Relaxed point defects in LiNbSSe (P63mc)

Each is one defect in a periodic cell, named by the atoms that it adds and removes. Nearby atoms may have rearranged, and its site needn't be the most stable one. Unless it was free, the lattice is the bulk crystal's, which may come from another functional.

Nb in place of one S atom (Li18Nb19S17Se18, charge +1), relaxed in r2SCAN+rVV10:
72
Lattice="10.2849 0 0 5.1425 8.907 0 0 0 13.2586" pbc="T T T"
Li 6.894 5.962 0.044
Li 13.678 5.964 0.049
Li 11.988 8.904 0.002
Li 5.143 2.931 0.053
Nb 10.335 1.984 1.374
S 3.359 1.986 1.514
S 6.903 1.986 1.513
S 8.596 4.885 1.524
S 11.971 4.889 1.512
S 5.146 4.956 1.504
S 10.274 7.914 1.496
S 6.807 7.983 1.525
S 13.746 7.965 1.512
Nb 5.142 1.004 3.06
Nb 8.608 1.016 3.138
Nb 3.445 3.973 3.075
Nb 6.849 3.967 3.079
Nb 5.141 6.928 3.081
Nb 8.562 6.93 3.056
Nb 12.009 6.93 3.056
Nb 1.705 0.998 3.169
Nb 10.285 3.945 3.154
Se 10.275 7.911 4.742
Se 3.465 2.012 4.798
Se 6.823 1.997 4.789
Se 5.14 4.949 4.767
Se 8.526 4.965 4.796
Se 12.037 4.963 4.79
Se 6.849 7.864 4.805
Se 13.707 7.883 4.787
Se 10.278 1.979 4.895
Li 10.279 0.014 6.648
Li 10.278 5.935 6.634
Li 8.566 8.903 6.635
Li 11.993 8.904 6.633
Li 5.141 2.968 6.668
Li 8.581 2.955 6.651
Li 11.977 2.955 6.653
Li 6.853 5.933 6.668
Li 13.709 5.936 6.665
S 3.405 3.946 8.128
S 6.881 3.946 8.127
S 5.143 6.954 8.127
S 1.718 0.987 8.158
S 5.143 0.98 8.158
S 8.568 0.987 8.158
S 10.285 3.963 8.158
S 8.578 6.933 8.16
S 11.991 6.933 8.158
Nb 5.141 4.943 9.635
Nb 3.42 1.969 9.711
Nb 6.854 1.969 9.711
Nb 10.281 1.976 9.71
Nb 8.575 4.944 9.71
Nb 11.987 4.946 9.711
Nb 6.856 7.919 9.71
Nb 10.28 7.913 9.725
Nb 13.705 7.918 9.711
Se 1.697 1.007 11.448
Se 5.147 1.001 11.424
Se 8.595 1.006 11.446
Se 10.29 3.94 11.448
Se 3.492 3.996 11.353
Se 6.809 3.994 11.357
Se 5.149 6.863 11.356
Se 8.568 6.928 11.425
Se 12.01 6.929 11.425
Li 2.063 3.18 13.049
Li 5.111 8.528 13.034
Li 8.227 3.129 13.061
Li 3.437 0.003 13.254
Li 10.281 5.946 13.256

Nb in place of one S atom (Li18Nb19S17Se18, charge -1, atomic moments summing to 1.5 μB), relaxed in r2SCAN+rVV10:
72
Lattice="10.2849 0 0 5.1425 8.907 0 0 0 13.2586" pbc="T T T"
Li 8.365 2.984 0.047
Li 10.222 5.927 0.026
Li 8.525 8.863 0.027
Li 5.164 2.919 0.076
Li 6.836 5.923 0.076
Li 13.684 5.985 0.07
Li 5.065 8.74 0.078
Li 11.989 8.903 0.056
Nb 10.855 2.324 1.354
S 3.269 1.968 1.459
S 6.819 1.962 1.498
S 11.907 4.819 1.465
S 5.093 4.922 1.505
S 10.226 7.882 1.515
S 13.675 7.897 1.5
S 8.538 4.931 1.565
S 6.826 7.893 1.56
Nb 8.666 1.052 2.969
Nb 5.079 0.964 3.069
Nb 3.379 3.931 3.063
Nb 6.817 3.949 3.086
Nb 5.11 6.904 3.085
Nb 8.529 6.908 3.124
Nb 11.944 6.89 3.072
Nb 1.722 0.881 3.214
Nb 10.193 4.029 3.223
Se 6.847 1.926 4.732
Se 13.663 7.939 4.731
Se 3.438 1.978 4.819
Se 10.248 1.956 4.833
Se 5.073 4.91 4.766
Se 12.009 4.956 4.824
Se 10.271 7.908 4.788
Se 8.426 4.953 4.903
Se 6.787 7.793 4.899
Li 6.861 0.003 6.591
Li 10.259 0.034 6.585
Li 5.181 2.949 6.591
Li 8.587 2.93 6.58
Li 11.991 2.963 6.593
Li 10.251 5.916 6.586
Li 13.718 5.98 6.593
Li 8.539 8.887 6.587
Li 6.827 5.922 6.682
S 1.729 1.006 8.143
S 5.15 0.99 8.146
S 8.571 0.992 8.148
S 6.903 3.947 8.127
S 3.451 3.973 8.122
S 10.305 3.963 8.145
S 12.001 6.935 8.145
S 5.154 6.976 8.126
S 8.595 6.941 8.153
Nb 5.201 4.982 9.644
Nb 3.439 1.986 9.697
Nb 6.861 1.977 9.703
Nb 10.288 1.98 9.701
Nb 8.596 4.948 9.703
Nb 12.011 4.953 9.697
Nb 6.871 7.938 9.7
Nb 10.293 7.922 9.714
Nb 13.713 7.922 9.702
Se 3.562 4.039 11.315
Se 1.711 1.018 11.431
Se 5.152 1.005 11.418
Se 8.585 0.999 11.409
Se 10.309 3.944 11.434
Se 6.877 3.983 11.387
Se 5.172 6.939 11.386
Se 8.582 6.936 11.413
Se 12.015 6.93 11.417
Li 2.186 3.227 12.891

Nb in place of one S atom (Li18Nb19S17Se18, charge -3), loosely relaxed in r2SCAN+rVV10:
72
Lattice="10.2849 0 0 5.1425 8.907 0 0 0 13.2586" pbc="T T T"
Li 6.862 0.008 0.091
Li 5.203 2.93 0.101
Li 8.377 2.966 0.135
Li 6.826 5.934 0.09
Li 10.23 5.918 0.058
Li 13.691 6.034 0.123
Li 15.306 8.742 0.104
Li 8.526 8.869 0.06
Nb 10.837 2.303 1.342
S 6.804 1.943 1.498
S 3.318 1.963 1.451
S 5.098 4.932 1.495
S 11.917 4.851 1.453
S 8.519 4.975 1.544
S 6.833 7.884 1.541
S 10.223 7.881 1.509
S 13.653 7.921 1.522
Nb 8.965 1.253 2.66
Nb 5.041 0.937 3.077
Nb 3.379 3.934 3.06
Nb 6.831 3.95 3.073
Nb 5.115 6.919 3.081
Nb 8.517 6.914 3.125
Nb 11.904 6.87 3.082
Nb 1.768 0.877 3.174
Nb 10.2 4.056 3.166
Se 6.854 1.909 4.726
Se 3.437 1.987 4.827
Se 10.263 1.962 4.801
Se 5.087 4.912 4.754
Se 11.998 4.94 4.824
Se 10.25 7.896 4.808
Se 13.652 7.903 4.775
Se 8.433 4.948 4.899
Se 6.783 7.807 4.905
Li 6.896 0.016 6.494
Li 10.18 0.001 6.501
Li 5.221 2.915 6.519
Li 8.534 2.882 6.498
Li 11.983 2.951 6.524
Li 10.249 5.908 6.548
Li 13.704 6.012 6.527
Li 8.53 8.886 6.544
Li 6.812 5.911 6.643
S 1.711 0.993 8.119
S 5.148 0.976 8.127
S 8.563 0.983 8.139
S 6.897 3.94 8.123
S 10.291 3.946 8.125
S 3.45 3.963 8.103
S 8.585 6.93 8.143
S 11.991 6.929 8.13
S 5.152 6.964 8.125
Nb 5.195 4.972 9.64
Nb 3.43 1.966 9.675
Nb 6.851 1.969 9.692
Nb 10.281 1.97 9.693
Nb 8.592 4.935 9.695
Nb 12.001 4.94 9.674
Nb 6.865 7.938 9.693
Nb 10.287 7.915 9.701
Nb 13.706 7.911 9.687
Se 3.539 4.015 11.294
Se 1.708 1.018 11.427
Se 5.143 0.994 11.406
Se 8.574 0.987 11.399
Se 10.313 3.934 11.421
Se 6.875 3.97 11.384
Se 5.164 6.935 11.384
Se 8.579 6.929 11.405
Se 12.008 6.917 11.403
Li 2.297 3.294 13.034

Nb in place of one S atom (Li18Nb19S17Se18, charge -2, atomic moments summing to 2.2 μB), relaxed in r2SCAN+rVV10:
72
Lattice="10.2849 0 0 5.1425 8.907 0 0 0 13.2586" pbc="T T T"
Li 6.827 5.917 0.045
Li 10.232 5.917 0.041
Li 8.525 8.877 0.041
Li 10.189 0 0.13
Li 5.148 2.939 0.074
Li 8.517 2.886 0.125
Li 13.689 5.965 0.071
Li 11.984 8.902 0.069
S 3.29 1.972 1.461
S 6.83 1.974 1.495
Nb 10.948 2.368 1.511
S 11.922 4.838 1.465
S 5.106 4.931 1.507
S 10.233 7.887 1.525
S 13.693 7.902 1.497
S 8.531 4.958 1.559
S 6.844 7.875 1.554
Nb 8.669 1.052 2.976
Nb 5.092 0.975 3.076
Nb 3.389 3.938 3.058
Nb 6.826 3.955 3.092
Nb 5.124 6.909 3.092
Nb 8.526 6.906 3.146
Nb 11.962 6.896 3.076
Nb 1.807 0.815 3.24
Nb 10.186 4.132 3.246
Se 6.864 1.932 4.739
Se 13.676 7.949 4.739
Se 3.464 1.988 4.846
Se 10.284 1.978 4.792
Se 5.076 4.911 4.769
Se 12.03 4.975 4.848
Se 10.286 7.916 4.801
Se 8.406 4.959 4.936
Se 6.784 7.771 4.938
Li 10.256 0.067 6.562
Li 5.182 2.948 6.592
Li 8.617 2.911 6.561
Li 11.978 2.954 6.573
Li 10.251 5.916 6.565
Li 13.717 5.983 6.594
Li 8.535 8.889 6.565
Li 11.989 8.901 6.594
Li 6.809 5.91 6.704
S 1.721 1.003 8.125
S 5.139 0.986 8.14
S 8.561 0.985 8.142
S 6.881 3.93 8.117
S 3.438 3.964 8.123
S 10.3 3.96 8.124
S 8.588 6.938 8.132
S 11.993 6.929 8.14
S 5.13 6.965 8.118
Nb 5.185 4.974 9.648
Nb 3.427 1.978 9.695
Nb 6.852 1.972 9.7
Nb 10.283 1.979 9.693
Nb 8.58 4.943 9.673
Nb 11.999 4.946 9.693
Nb 6.858 7.926 9.674
Nb 10.285 7.918 9.706
Nb 13.705 7.914 9.7
Se 3.548 4.029 11.336
Se 1.7 0.979 11.407
Se 5.142 0.996 11.413
Se 8.578 0.995 11.408
Se 6.874 3.974 11.382
Se 10.267 3.957 11.404
Se 5.164 6.938 11.383
Se 8.569 6.928 11.392
Se 12.001 6.926 11.413
Li 1.978 3.128 12.714

Se in place of one Li atom (Li17Nb18S18Se19, charge -1), loosely relaxed in r2SCAN+rVV10:
72
Lattice="10.2849 0 0 5.1425 8.907 0 0 0 13.2586" pbc="T T T"
Li 7.163 0.109 0.017
Li 8.219 3.25 0.004
Li 10.33 5.948 0.004
Li 13.757 6.03 0.046
Li 6.784 6.09 0.03
Li 8.497 8.892 0.003
Li 5.087 2.906 0.057
S 5.152 4.929 1.544
S 3.384 1.945 1.572
S 6.856 1.931 1.641
S 8.593 4.941 1.577
S 11.984 4.899 1.557
S 6.842 7.937 1.599
S 10.291 7.907 1.555
S 13.671 7.883 1.685
S 10.32 1.931 1.957
Nb 5.129 0.977 3.141
Nb 3.435 3.94 3.117
Nb 6.864 3.94 3.133
Nb 5.141 6.913 3.139
Nb 8.559 6.918 3.122
Nb 1.775 0.932 3.243
Nb 10.29 3.986 3.202
Nb 11.988 6.879 3.156
Nb 8.532 0.938 3.281
Se 5.139 4.918 4.81
Se 8.54 4.944 4.846
Se 10.266 7.887 4.827
Se 3.461 1.99 4.866
Se 6.8 1.981 4.876
Se 10.297 1.967 4.94
Se 12.031 4.917 4.856
Se 6.854 7.841 4.871
Se 13.7 7.827 4.889
Li 8.575 2.959 6.625
Li 6.889 5.912 6.618
Li 10.276 5.929 6.576
Li 5.164 8.882 6.62
Li 8.592 8.861 6.581
Li 12.001 8.875 6.584
Li 1.73 2.952 6.654
Li 5.15 2.951 6.667
Li 3.44 5.912 6.661
S 1.788 0.95 8.031
S 8.573 0.96 7.989
S 10.304 3.994 8.042
S 5.148 0.936 8.053
S 3.454 3.958 8.082
S 6.87 3.981 8.066
S 5.201 6.889 8.051
S 8.597 6.908 8.102
S 11.969 6.899 8.058
Nb 10.349 1.98 9.513
Nb 13.734 7.825 9.546
Nb 3.476 1.96 9.606
Nb 6.825 1.986 9.559
Nb 5.158 4.945 9.647
Nb 8.589 4.929 9.638
Nb 12.011 4.943 9.627
Nb 6.878 7.896 9.634
Nb 10.295 7.897 9.659
Se 8.574 0.93 11.004
Se 1.783 1.003 11.238
Se 6.863 3.934 11.328
Se 10.322 3.937 11.277
Se 5.148 6.939 11.331
Se 12.042 6.927 11.347
Se 5.186 0.986 11.351
Se 3.444 3.944 11.351
Se 8.586 6.907 11.371
Se 9.624 1.318 13.175
Li 11.872 2.865 13.173

Se in place of one Li atom (Li17Nb18S18Se19, charge -3), loosely relaxed in r2SCAN+rVV10:
72
Lattice="10.2849 0 0 5.1425 8.907 0 0 0 13.2586" pbc="T T T"
Li 5.153 2.98 0.019
Li 10.299 5.949 0.062
S 5.149 5 1.549
S 3.413 1.971 1.557
S 6.889 1.971 1.552
S 8.594 4.961 1.609
S 11.983 4.959 1.608
S 10.285 7.901 1.61
S 10.303 2.071 1.779
S 6.969 7.878 1.815
S 13.604 7.867 1.807
Nb 5.155 0.994 3.125
Nb 3.439 3.975 3.123
Nb 6.867 3.972 3.121
Nb 1.747 1.009 3.217
Nb 8.568 1.004 3.209
Nb 10.289 4.009 3.231
Nb 5.151 6.93 3.215
Nb 11.951 6.905 3.249
Nb 8.632 6.902 3.252
Se 3.472 2.006 4.843
Se 6.826 1.999 4.838
Se 5.143 4.92 4.837
Se 10.285 1.983 4.911
Se 8.532 4.914 4.912
Se 12.036 4.916 4.91
Se 6.868 7.913 4.92
Se 13.698 7.912 4.917
Se 10.283 7.97 4.921
Li 8.594 2.948 6.615
Li 11.97 2.951 6.613
Li 10.279 5.923 6.561
Li 6.864 5.955 6.622
Li 13.697 5.953 6.624
Li 5.14 8.898 6.606
Li 8.549 8.886 6.628
Li 12.013 8.88 6.63
Li 5.138 2.965 6.692
S 5.14 0.93 8.017
S 1.717 0.991 8.009
S 8.566 0.988 8.008
S 3.372 3.972 8.011
S 6.909 3.974 8.008
S 5.14 6.912 7.997
S 10.283 3.987 8.082
S 8.609 6.901 8.079
S 11.948 6.894 8.079
Nb 3.462 1.992 9.535
Nb 6.816 1.994 9.53
Nb 5.14 4.88 9.512
Nb 10.279 1.978 9.571
Nb 6.864 7.901 9.558
Nb 13.685 7.893 9.553
Nb 8.567 4.939 9.651
Nb 11.989 4.931 9.652
Nb 10.274 7.908 9.656
Se 5.14 6.829 11.126
Se 1.784 1.025 11.168
Se 8.504 1.015 11.161
Se 5.149 1.014 11.313
Se 3.458 3.945 11.304
Se 6.834 3.943 11.295
Se 10.284 3.926 11.368
Se 8.54 6.939 11.367
Se 12.029 6.937 11.364
Se 5.147 8.831 13.128
Li 2.936 0.015 13.243
Li 7.345 0.017 13.247
Li 8.82 2.53 13.233
Li 1.521 2.579 13.24
Li 3.748 6.444 13.237
Li 6.543 6.469 13.226

Se in place of one Li atom (Li17Nb18S18Se19, charge -2, atomic moments summing to 0.8 μB), loosely relaxed in r2SCAN+rVV10:
72
Lattice="10.2849 0 0 5.1425 8.907 0 0 0 13.2586" pbc="T T T"
Li 3.192 0.031 0.016
Li 7.119 0 0.012
Li 11.938 2.869 0.017
Li 5.181 3.014 0.022
Li 10.29 5.955 0.039
S 3.451 1.99 1.552
S 6.913 1.987 1.552
S 5.179 5.009 1.551
S 8.608 4.97 1.581
S 12.029 4.98 1.564
S 10.321 7.927 1.571
S 10.337 2.075 1.726
S 6.996 7.903 1.773
S 13.724 7.933 1.754
Nb 5.186 1.01 3.117
Nb 3.469 3.991 3.113
Nb 6.892 3.984 3.117
Nb 1.774 1.025 3.191
Nb 8.609 1.034 3.196
Nb 10.325 4.02 3.19
Nb 5.199 6.947 3.206
Nb 8.661 6.923 3.215
Nb 12.014 6.939 3.192
Se 3.49 2.014 4.831
Se 6.853 2.007 4.832
Se 5.165 4.932 4.833
Se 10.321 2.009 4.887
Se 8.573 4.933 4.877
Se 12.053 4.952 4.864
Se 6.91 7.93 4.9
Se 13.729 7.929 4.891
Se 10.327 7.962 4.877
Li 8.593 2.942 6.608
Li 11.965 2.938 6.619
Li 6.856 5.949 6.612
Li 10.268 5.919 6.585
Li 13.688 5.93 6.634
Li 5.134 8.891 6.614
Li 8.54 8.889 6.631
Li 11.992 8.882 6.642
Li 5.135 2.957 6.666
S 5.089 0.93 8.049
S 8.543 0.979 8.02
S 3.349 3.921 8.04
S 6.89 3.958 8.01
S 5.122 6.892 8.008
S 1.684 0.968 8.058
S 10.266 3.962 8.094
S 8.577 6.896 8.091
S 11.934 6.882 8.087
Nb 6.782 1.982 9.539
Nb 5.115 4.847 9.514
Nb 3.401 1.951 9.602
Nb 10.239 1.958 9.605
Nb 6.827 7.874 9.592
Nb 13.665 7.883 9.563
Nb 8.547 4.925 9.654
Nb 11.966 4.916 9.663
Nb 10.25 7.89 9.666
Se 5.103 6.769 11.134
Se 8.445 1.011 11.181
Se 1.686 0.967 11.28
Se 5.127 0.99 11.337
Se 3.43 3.93 11.328
Se 6.816 3.929 11.3
Se 10.26 3.922 11.374
Se 8.524 6.916 11.374
Se 12.011 6.924 11.366
Se 15.334 8.755 13.14
Li 8.733 2.714 13.25
Li 13.889 6.254 13.24
Li 6.619 6.352 13.232

Se in place of one Nb atom (Li18Nb17S18Se19, charge +1, atomic moments summing to 1.6 μB), loosely relaxed in r2SCAN+rVV10:
72
Lattice="10.2849 0 0 5.1425 8.907 0 0 0 13.2586" pbc="T T T"
Li 5.234 8.852 0.031
Li 8.503 8.851 0.029
S 3.546 1.995 1.448
S 10.151 1.995 1.443
S 6.844 2.008 1.458
S 5.151 4.928 1.495
S 8.572 4.928 1.507
S 12 4.931 1.496
S 6.869 7.828 1.504
S 10.287 7.889 1.52
S 13.73 7.9 1.522
Nb 5.246 0.988 3.053
Nb 8.467 1.005 3.054
Se 1.706 1.787 3.132
Nb 3.488 3.995 3.064
Nb 6.858 3.953 3.072
Nb 10.248 3.975 3.066
Nb 5.176 6.868 3.07
Nb 8.555 6.872 3.07
Nb 12.017 6.907 3.065
Se 10.284 7.884 4.75
Se 13.724 7.895 4.749
Se 3.522 1.979 4.806
Se 6.842 2.001 4.822
Se 10.17 1.98 4.818
Se 5.143 4.927 4.788
Se 8.572 4.927 4.779
Se 11.999 4.931 4.777
Se 6.864 7.84 4.799
Li 6.852 6.024 6.613
Li 5.211 8.837 6.613
Li 8.5 8.837 6.616
Li 1.71 2.952 6.673
Li 5.164 3.013 6.743
Li 8.531 3.012 6.747
Li 10.278 5.946 6.668
Li 13.71 5.947 6.668
Li 11.995 8.893 6.655
S 1.714 0.989 8.142
S 5.132 0.988 8.123
S 8.581 0.987 8.124
S 3.422 3.967 8.14
S 6.855 3.988 8.144
S 10.291 3.965 8.14
S 5.137 6.928 8.148
S 8.577 6.927 8.149
S 12 6.933 8.138
Nb 3.425 1.975 9.696
Nb 6.851 1.976 9.687
Nb 10.278 1.975 9.696
Nb 5.132 4.952 9.701
Nb 8.573 4.951 9.7
Nb 11.994 4.951 9.7
Nb 6.853 7.912 9.7
Nb 10.282 7.922 9.698
Nb 13.709 7.922 9.698
Se 1.718 0.992 11.399
Se 5.147 0.995 11.402
Se 8.574 0.996 11.401
Se 3.426 3.966 11.402
Se 6.86 3.971 11.393
Se 10.294 3.965 11.402
Se 5.141 6.937 11.404
Se 8.58 6.936 11.402
Se 12.003 6.938 11.404
Li 5.172 3.023 13.137
Li 8.526 3.018 13.141
Li 1.718 2.936 13.193
Li 10.285 5.945 13.209
Li 3.435 5.951 13.215
Li 6.859 5.989 13.247
Li 12.008 8.895 13.231

Se in place of one Nb atom (Li18Nb17S18Se19, charge -1), loosely relaxed in r2SCAN+rVV10:
72
Lattice="10.2849 0 0 5.1425 8.907 0 0 0 13.2586" pbc="T T T"
Li 6.865 0.013 0.047
Li 5.08 2.961 0.018
Li 8.616 2.966 0.011
Li 10.266 6.009 0.031
Li 13.747 6.018 0.037
Li 3.393 0.134 0.087
Li 10.348 0.134 0.099
Li 1.718 2.974 0.149
S 6.867 7.606 1.125
S 3.481 2.065 1.515
S 6.855 2.055 1.456
S 10.231 2.076 1.512
S 5.145 4.966 1.517
S 8.586 4.972 1.537
S 12.001 5.049 1.5
S 13.772 8.006 1.549
S 10.232 7.999 1.557
Se 1.677 0.177 3.135
Nb 5.206 1.131 3.072
Nb 8.519 1.137 3.072
Nb 3.41 4.04 3.066
Nb 6.864 3.969 3.077
Nb 10.334 4.037 3.071
Nb 5.299 6.916 3.068
Nb 8.424 6.933 3.066
Nb 12.01 7.023 3.065
Se 10.231 7.997 4.726
Se 13.762 8.002 4.732
Se 3.444 2.042 4.767
Se 6.853 2.039 4.829
Se 10.268 2.051 4.768
Se 5.134 4.963 4.771
Se 8.586 4.965 4.764
Se 11.999 5.05 4.775
Se 6.861 7.669 5.118
Li 1.709 2.946 6.523
Li 3.453 0.125 6.587
Li 10.262 0.118 6.581
Li 5.067 2.935 6.575
Li 8.632 2.937 6.577
Li 10.272 5.963 6.603
Li 13.72 5.965 6.602
Li 11.996 8.899 6.594
Li 6.851 5.788 6.802
S 1.715 0.99 8.144
S 5.148 0.981 8.139
S 8.571 0.979 8.137
S 6.859 3.904 8.143
S 3.422 3.959 8.129
S 10.296 3.96 8.13
S 5.137 6.932 8.134
S 8.58 6.935 8.134
S 12 6.926 8.127
Nb 6.857 1.943 9.699
Nb 3.426 1.977 9.697
Nb 10.281 1.977 9.697
Nb 5.133 4.936 9.686
Nb 8.575 4.938 9.686
Nb 11.997 4.942 9.695
Nb 6.852 7.905 9.696
Nb 10.283 7.907 9.696
Nb 13.71 7.906 9.693
Se 1.72 0.993 11.396
Se 5.144 0.979 11.405
Se 8.583 0.975 11.404
Se 6.864 3.922 11.375
Se 3.432 3.965 11.402
Se 10.293 3.965 11.399
Se 5.141 6.921 11.388
Se 8.584 6.922 11.388
Se 12.006 6.927 11.406
Li 6.863 5.679 13.082

Se in place of one Nb atom (Li18Nb17S18Se19, charge -3), loosely relaxed in r2SCAN+rVV10:
72
Lattice="10.2849 0 0 5.1425 8.907 0 0 0 13.2586" pbc="T T T"
Li 3.421 5.905 0.04
Li 6.898 0.02 0.085
Li 10.313 5.897 0.091
Li 6.795 6.017 0.09
Li 11.889 2.792 0.197
Li 8.517 8.865 0.175
Li 0.086 0.046 0.256
S 9.821 2.117 1.117
S 3.577 1.974 1.478
S 6.753 1.984 1.482
S 5.124 4.916 1.524
S 12.035 4.877 1.503
S 8.523 4.995 1.497
S 13.701 7.847 1.49
S 6.868 7.877 1.495
S 10.314 7.886 1.521
Nb 8.473 0.971 2.984
Nb 10.181 3.879 2.966
Nb 5.251 0.947 3.144
Se 1.701 1.923 3.074
Nb 6.855 3.957 3.076
Nb 5.15 6.908 3.065
Nb 8.594 6.935 3.079
Nb 12.017 6.877 3.076
Nb 3.547 3.881 3.172
Se 8.595 4.934 4.745
Se 10.191 1.945 4.762
Se 6.949 1.978 4.806
Se 11.969 4.878 4.782
Se 5.185 4.975 4.809
Se 10.318 7.832 4.801
Se 6.872 7.916 4.795
Se 13.711 7.888 4.756
Se 3.81 2.053 5.142
Li 8.478 8.902 6.445
Li 1.808 2.843 6.454
Li 6.884 6.063 6.504
Li 5.245 8.841 6.481
Li 6.844 0.004 6.561
Li 8.586 3.012 6.621
Li 10.301 5.902 6.593
Li 13.688 5.899 6.55
Li 5.302 3.028 6.734
S 1.708 0.987 8.15
S 5.148 0.967 8.148
S 8.585 0.99 8.117
S 3.414 3.961 8.138
S 6.891 3.997 8.143
S 10.304 3.953 8.135
S 5.14 6.936 8.124
S 8.588 6.935 8.14
S 12 6.93 8.127
Nb 3.43 1.971 9.691
Nb 6.856 1.971 9.681
Nb 10.276 1.974 9.703
Nb 11.997 4.948 9.693
Nb 5.123 4.96 9.677
Nb 8.593 4.958 9.698
Nb 6.855 7.908 9.696
Nb 10.289 7.915 9.704
Nb 13.709 7.916 9.682
Se 1.722 0.989 11.4
Se 5.152 0.996 11.405
Se 8.561 0.98 11.383
Se 3.428 3.962 11.394
Se 6.837 3.989 11.363
Se 10.304 3.969 11.399
Se 5.136 6.937 11.394
Se 8.581 6.937 11.408
Se 12.008 6.934 11.408
Li 5.122 3.032 13.221
Li 8.235 3.132 13.163

Se in place of one Nb atom (Li18Nb17S18Se19, charge -5), loosely relaxed in r2SCAN+rVV10:
72
Lattice="10.2849 0 0 5.1425 8.907 0 0 0 13.2586" pbc="T T T"
Li 6.848 0.056 0.1
Li 6.891 5.134 0.079
Li 3.537 6.093 0.128
Li 10.221 6.079 0.109
Li 1.735 2.998 0.278
Li 0.328 0.116 0.592
Li 3.064 0.121 0.676
S 6.843 7.184 0.892
S 6.867 2.122 1.358
S 3.609 2.209 1.419
S 10.152 2.209 1.442
S 12.012 5.096 1.486
S 10.236 8.043 1.524
S 13.77 8.056 1.525
S 5.092 4.937 1.575
S 8.657 4.967 1.602
Se 1.714 0.261 2.863
Nb 5.357 6.977 3.026
Nb 8.335 7.027 3.022
Nb 5.315 1.201 3.067
Nb 8.433 1.218 3.069
Nb 6.873 3.931 3.096
Nb 3.375 4.076 3.102
Nb 10.38 4.077 3.103
Nb 12.012 7.045 3.063
Se 8.608 5.014 4.747
Se 10.226 8.028 4.727
Se 13.771 8.043 4.723
Se 3.493 2.091 4.831
Se 10.237 2.103 4.834
Se 5.126 4.99 4.766
Se 12.006 5.114 4.832
Se 6.859 2.071 4.918
Se 6.845 7.536 5.214
Li 0.101 0.161 6.367
Li 3.326 0.152 6.363
Li 1.727 2.948 6.418
Li 3.483 6.031 6.525
Li 10.218 6.025 6.528
Li 5.063 2.962 6.573
Li 8.646 2.966 6.568
Li 11.989 8.892 6.553
Li 6.846 5.703 6.721
S 5.117 0.955 8.123
S 8.589 0.952 8.119
S 3.399 3.946 8.122
S 6.853 3.887 8.142
S 10.304 3.95 8.126
S 5.129 6.915 8.137
S 8.572 6.922 8.137
S 11.993 6.909 8.107
S 1.71 0.971 8.151
Nb 6.855 1.905 9.674
Nb 3.41 1.957 9.699
Nb 10.282 1.955 9.697
Nb 5.112 4.925 9.671
Nb 8.58 4.936 9.67
Nb 11.992 4.939 9.689
Nb 6.848 7.886 9.706
Nb 10.275 7.886 9.689
Nb 13.703 7.893 9.684
Se 6.856 3.904 11.322
Se 1.713 0.968 11.415
Se 5.138 0.954 11.394
Se 8.573 0.954 11.393
Se 3.414 3.958 11.392
Se 10.293 3.96 11.386
Se 5.116 6.898 11.373
Se 8.587 6.901 11.376
Se 11.998 6.913 11.407
Li 5.113 2.96 13.133
Li 8.625 2.946 13.156

Se in place of one Nb atom (Li18Nb17S18Se19, charge -2, atomic moments summing to 0.7 μB), loosely relaxed in r2SCAN+rVV10:
72
Lattice="10.2849 0 0 5.1425 8.907 0 0 0 13.2586" pbc="T T T"
Li 5.058 2.944 0.044
Li 8.643 2.949 0.043
Li 6.86 0.018 0.07
Li 0.101 0.112 0.147
Li 3.349 0.113 0.148
Li 10.258 6.018 0.058
Li 13.755 6.03 0.064
Li 1.725 2.977 0.178
S 6.866 7.475 1.031
S 6.856 2.061 1.435
S 3.46 2.054 1.536
S 10.253 2.067 1.531
S 5.128 4.945 1.515
S 8.602 4.956 1.538
S 12.003 5.05 1.495
S 10.235 8.005 1.548
S 13.769 8.016 1.539
Nb 5.311 6.941 3.024
Nb 8.409 6.96 3.027
Se 1.689 0.221 3.131
Nb 5.224 1.14 3.075
Nb 8.507 1.147 3.075
Nb 3.406 4.046 3.077
Nb 6.865 3.968 3.073
Nb 10.339 4.041 3.079
Nb 12.01 7.024 3.061
Se 8.583 4.995 4.745
Se 10.231 7.998 4.729
Se 13.764 8.006 4.729
Se 6.852 2.049 4.843
Se 3.491 2.079 4.837
Se 10.222 2.089 4.834
Se 5.141 4.99 4.758
Se 11.999 5.063 4.783
Se 6.852 7.694 5.102
Li 3.438 0.147 6.539
Li 10.273 0.141 6.538
Li 1.717 2.934 6.491
Li 5.081 2.955 6.583
Li 8.618 2.959 6.582
Li 10.263 5.972 6.577
Li 13.729 5.976 6.576
Li 11.996 8.899 6.574
Li 6.853 5.784 6.759
S 5.141 0.976 8.14
S 8.575 0.975 8.137
S 6.859 3.909 8.144
S 3.416 3.963 8.134
S 10.3 3.963 8.134
S 5.141 6.931 8.132
S 8.576 6.933 8.132
S 12 6.923 8.125
S 1.715 0.989 8.153
Nb 6.855 1.931 9.693
Nb 3.423 1.977 9.699
Nb 10.28 1.976 9.699
Nb 5.13 4.935 9.685
Nb 8.576 4.936 9.685
Nb 11.996 4.944 9.7
Nb 6.854 7.903 9.699
Nb 10.282 7.903 9.692
Nb 13.711 7.902 9.69
Se 1.719 0.992 11.399
Se 5.14 0.974 11.406
Se 8.585 0.971 11.405
Se 6.865 3.904 11.359
Se 3.433 3.963 11.406
Se 10.292 3.964 11.403
Se 5.137 6.917 11.385
Se 8.588 6.918 11.384
Se 12.005 6.929 11.408
Li 6.858 5.563 13.093
